Relaxed structures: Fddd Ag2SeO4(011) on F-43m VFeSb(110)

1 cell of Ag2SeO4(011) on 2 of VFeSb(110), with [100] along [001]; the film is strained by −2.1% and −3.7% in the plane and +4.9% along its normal. The learned potential PET-MAD placed the film on the substrate, for up to three pairs of terminations. DFT then relaxed up to 6 Å on each side of the interface, with the rest of the substrate held and the rest of the film rigid, and the same atoms of each slab alone.

The interface (24 Ag, 22 Fe, 48 O, 22 Sb, 12 Se and 22 V atoms), relaxed in r2SCAN+rVV10:
150
Lattice="0 5.7383 0 -8.1151 0 0 0 0 60.48" pbc="T T F"
Sb -4.058 2.68 6.765
Sb -0.001 2.68 6.765
Fe -6.086 4.205 7.191
Fe -2.029 4.205 7.191
V -4.059 5.588 7.189
V -0.002 5.588 7.189
V -6.086 2.849 8.89
V -2.029 2.849 8.89
Fe -4.059 1.352 8.97
Fe -0.002 1.352 8.97
Sb -6.088 5.712 9.102
Sb -2.03 5.712 9.102
Sb -4.059 2.826 10.99
Sb -0.002 2.826 10.99
Fe -6.089 4.268 11.103
Fe -2.031 4.268 11.103
V -4.057 5.696 11.086
V 0.001 5.696 11.086
Sb -6.086 0 13.066
Sb -2.029 0 13.066
Fe -4.058 1.435 13.066
Fe 0 1.435 13.066
V -6.086 2.869 13.066
V -2.029 2.869 13.066
V -4.058 0 15.095
V 0 0 15.095
Sb -4.058 2.869 15.095
Sb 0 2.869 15.095
Fe -6.086 4.304 15.095
Fe -2.029 4.304 15.095
Sb -6.086 0 17.124
Sb -2.029 0 17.124
Fe -4.058 1.435 17.124
Fe 0 1.435 17.124
V -6.086 2.869 17.124
V -2.029 2.869 17.124
V -4.058 0 19.152
V 0 0 19.152
Sb -4.058 2.869 19.152
Sb 0 2.869 19.152
Fe -6.086 4.304 19.152
Fe -2.029 4.304 19.152
Sb -6.086 0 21.181
Sb -2.029 0 21.181
Fe -4.058 1.435 21.181
Fe 0 1.435 21.181
V -6.086 2.869 21.181
V -2.029 2.869 21.181
Sb -8.106 2.854 23.241
Sb -4.059 2.851 23.238
Fe -6.078 4.325 23.233
Fe -2.03 4.282 23.152
V -8.094 5.726 23.184
V -4.088 5.726 23.172
Sb -2.057 0.005 25.074
Sb -6.081 0.044 25.255
Fe -0.019 1.418 25.312
Fe -4.053 1.468 25.335
V -6.07 2.925 25.322
V -2.02 2.868 25.309
Fe -1.969 4.278 27.096
V -0.2 0.05 27.182
Sb -8.045 2.89 27.345
Fe -6.127 4.445 27.315
V -3.703 0.262 27.382
Sb -4.044 2.963 27.375
O -1.923 0.199 28.041
O -5.158 5.727 28.234
Ag -6.148 2.653 29.35
Ag -1.678 2.859 29.402
Se -8.041 0.245 30.845
O -1.268 1.292 30.942
Se -3.979 4.981 30.942
O -6.695 1.293 31.003
O -5.336 3.94 30.97
O -2.66 3.891 31.092
O -8.026 5.268 32.38
O -3.989 5.588 32.531
Ag -2.677 1.981 32.622
Ag -6.709 3.147 32.642
Ag -6.02 0.349 33.509
Ag -1.928 4.796 33.499
O -4.538 2.312 33.916
O -0.508 2.856 33.9
O -1.936 0.926 35.088
O -6.027 4.173 35.102
Se -0.594 1.889 35.24
Se -4.648 3.278 35.256
O -7.328 0.996 35.397
O -3.301 4.236 35.411
O -4.77 2.368 36.646
O -0.704 2.783 36.643
Ag -7.515 4.806 36.849
Ag -3.433 0.395 36.865
Ag -6.736 1.901 37.875
Ag -2.658 3.231 37.894
O -1.353 5.253 38.101
O -5.404 5.668 38.097
O -2.842 1.304 39.348
O -6.866 3.795 39.335
Se -1.462 0.409 39.503
Se -5.523 4.758 39.487
O -4.142 3.865 39.643
O -0.115 1.367 39.657
O -1.584 5.237 40.893
O -5.634 5.653 40.89
Ag -4.329 1.937 41.096
Ag -0.248 3.264 41.112
Ag -7.587 0.362 42.14
Ag -3.55 4.77 42.122
O -6.282 2.384 42.347
O -2.218 2.799 42.344
O -3.68 0.926 43.582
O -7.771 4.173 43.595
Se -2.337 1.889 43.734
Se -6.391 3.278 43.75
O -0.957 0.996 43.89
O -5.044 4.236 43.904
O -6.514 2.368 45.139
O -2.448 2.783 45.136
Ag -1.143 4.806 45.342
Ag -5.177 0.395 45.359
Ag -0.364 1.901 46.369
Ag -4.401 3.231 46.387
O -3.096 5.253 46.594
O -7.148 5.668 46.591
O -4.585 1.304 47.842
O -0.494 3.795 47.829
Se -3.205 0.409 47.997
Se -7.267 4.758 47.981
O -5.886 3.865 48.137
O -1.858 1.367 48.151
O -7.386 5.693 49.348
O -3.292 5.204 49.36
Ag -5.992 1.951 49.639
Ag -1.895 3.234 49.665
Ag -1.198 0.343 50.642
Ag -5.261 4.787 50.613
O -7.936 2.322 50.915
O -3.867 2.816 50.898
O -5.335 0.942 52.117
O -1.272 4.191 52.166
Se -4.02 1.928 52.301
Se -8.068 3.205 52.324
O -2.663 0.97 52.457
O -6.707 4.159 52.459
Ag -7.428 0.337 53.188
Ag -3.39 4.794 53.18
O -4.194 2.865 53.64
O -0.115 2.263 53.659

The strained slab of Fddd Ag2SeO4(011) alone (24 Ag, 48 O and 12 Se atoms), relaxed in r2SCAN+rVV10:
84
Lattice="0 5.7383 0 -8.1151 0 0 0 0 38.4" pbc="T T F"
O -3.611 0.031 7.166
O -7.654 5.182 7.183
Ag -4.404 1.972 7.634
Ag -0.33 3.237 7.646
O -1.061 1.32 8.389
O -5.127 3.889 8.381
Se -7.819 0.366 8.53
Se -3.77 4.843 8.511
O -6.496 1.34 8.718
O -2.443 3.874 8.691
O -3.907 0 9.909
O -7.959 5.206 9.924
Ag -2.525 1.977 10.18
Ag -6.573 3.231 10.204
Ag -5.854 0.357 11.185
Ag -1.826 4.829 11.156
O -4.461 2.367 11.471
O -0.442 2.841 11.458
O -1.867 0.944 12.672
O -5.958 4.191 12.685
Se -0.524 1.907 12.824
Se -4.578 3.296 12.84
O -7.258 1.014 12.98
O -3.231 4.254 12.994
O -4.7 2.386 14.229
O -0.634 2.801 14.226
Ag -3.364 0.413 14.448
Ag -7.445 4.824 14.432
Ag -6.666 1.919 15.459
Ag -2.588 3.249 15.477
O -1.283 5.271 15.684
O -5.334 5.686 15.68
O -2.772 1.322 16.932
O -6.796 3.813 16.918
Se -1.392 0.427 17.087
Se -5.453 4.776 17.071
O -0.045 1.385 17.241
O -4.072 3.883 17.227
O -1.514 5.255 18.476
O -5.564 5.671 18.473
Ag -4.259 1.955 18.679
Ag -0.178 3.282 18.695
Ag -7.517 0.38 19.724
Ag -3.48 4.788 19.705
O -6.212 2.402 19.931
O -2.148 2.817 19.927
O -3.61 0.944 21.165
O -7.701 4.191 21.178
Se -2.267 1.907 21.317
Se -6.321 3.296 21.333
O -0.887 1.014 21.473
O -4.974 4.254 21.488
O -6.444 2.386 22.723
O -2.378 2.801 22.72
Ag -5.107 0.413 22.942
Ag -1.073 4.824 22.926
Ag -0.294 1.919 23.952
Ag -4.331 3.249 23.971
O -3.026 5.271 24.177
O -7.078 5.686 24.174
O -4.515 1.322 25.425
O -0.424 3.813 25.412
Se -3.135 0.427 25.58
Se -7.197 4.776 25.564
O -1.788 1.385 25.734
O -5.816 3.883 25.72
O -3.222 5.221 26.943
O -7.316 5.711 26.931
Ag -5.922 1.969 27.222
Ag -1.825 3.252 27.249
Ag -1.128 0.361 28.225
Ag -5.191 4.805 28.197
O -7.866 2.34 28.498
O -3.797 2.834 28.482
O -5.265 0.96 29.701
O -1.202 4.209 29.749
Se -3.95 1.946 29.884
Se -7.998 3.223 29.907
O -2.593 0.988 30.041
O -6.637 4.177 30.042
Ag -7.359 0.355 30.771
Ag -3.32 4.812 30.764
O -0.045 2.28 31.242
O -4.124 2.882 31.223
